Relaxed point defects in MnFe3Al2 (Cmmm)

Each is one defect in a periodic cell, named by the atoms that it adds and removes. Nearby atoms may have rearranged, and its site needn't be the most stable one. Unless it was free, the lattice is the bulk crystal's, which may come from another functional.

One Al vacancy (Al23Fe36Mn12, net moment 124.2 μB), relaxed in r2SCAN:
71
Lattice="-10.3532 0 0 5.1766 5.8026 7.5923 -5.1766 5.8026 -7.5923" pbc="T T T"
Fe -13.836 5.812 -5.68
Fe -10.353 5.815 -5.73
Fe -6.87 5.812 -5.68
Al -10.353 3.924 -3.851
Al -6.918 3.927 -3.773
Al -3.435 3.927 -3.773
Mn -12.076 5.806 -3.825
Mn -8.631 5.806 -3.825
Al -10.353 7.69 -3.845
Mn -5.177 5.783 -3.729
Al -6.903 7.668 -3.749
Al -3.45 7.668 -3.749
Fe -10.353 1.898 -2.01
Fe -10.353 5.809 -1.961
Fe -6.96 1.946 -1.87
Fe -3.393 1.946 -1.87
Fe -8.711 3.866 -1.901
Fe -5.177 3.851 -1.863
Fe -1.642 3.866 -1.901
Fe -6.958 5.779 -1.869
Fe -3.395 5.779 -1.869
Fe -8.657 7.741 -1.915
Fe -1.697 7.741 -1.915
Fe -10.353 9.678 -1.928
Fe -6.929 9.675 -1.872
Fe -3.424 9.675 -1.872
Fe -5.177 7.73 -1.841
Mn -6.966 0.045 0
Mn -3.387 0.045 0
Mn 0 0.024 0
Al -5.177 1.888 0
Al -8.811 2.019 0
Al -1.542 2.019 0
Al -6.948 3.91 0
Al -3.405 3.91 0
Mn -8.772 5.688 0
Mn -1.581 5.688 0
Mn -5.177 5.791 0
Al -6.972 7.641 0
Al -3.381 7.641 0
Al 0 7.668 0
Al -8.663 9.736 0
Al -5.177 9.739 0
Al -1.691 9.736 0
Fe -5.177 7.73 1.841
Fe -6.96 1.946 1.87
Fe -3.393 1.946 1.87
Fe -8.711 3.866 1.901
Fe -5.177 3.851 1.863
Fe -1.642 3.866 1.901
Fe -6.958 5.779 1.869
Fe -3.395 5.779 1.869
Fe -8.657 7.741 1.915
Fe -1.697 7.741 1.915
Fe -6.929 9.675 1.872
Fe -3.424 9.675 1.872
Fe 0 9.678 1.928
Fe 0 1.898 2.01
Fe 0 5.809 1.961
Mn -5.177 5.783 3.729
Al -6.903 7.668 3.749
Al -3.45 7.668 3.749
Al -6.918 3.927 3.773
Al -3.435 3.927 3.773
Mn -1.723 5.806 3.825
Mn 1.723 5.806 3.825
Al 0 7.69 3.845
Al 0 3.924 3.851
Fe -3.483 5.812 5.68
Fe 0 5.815 5.73
Fe 3.483 5.812 5.68
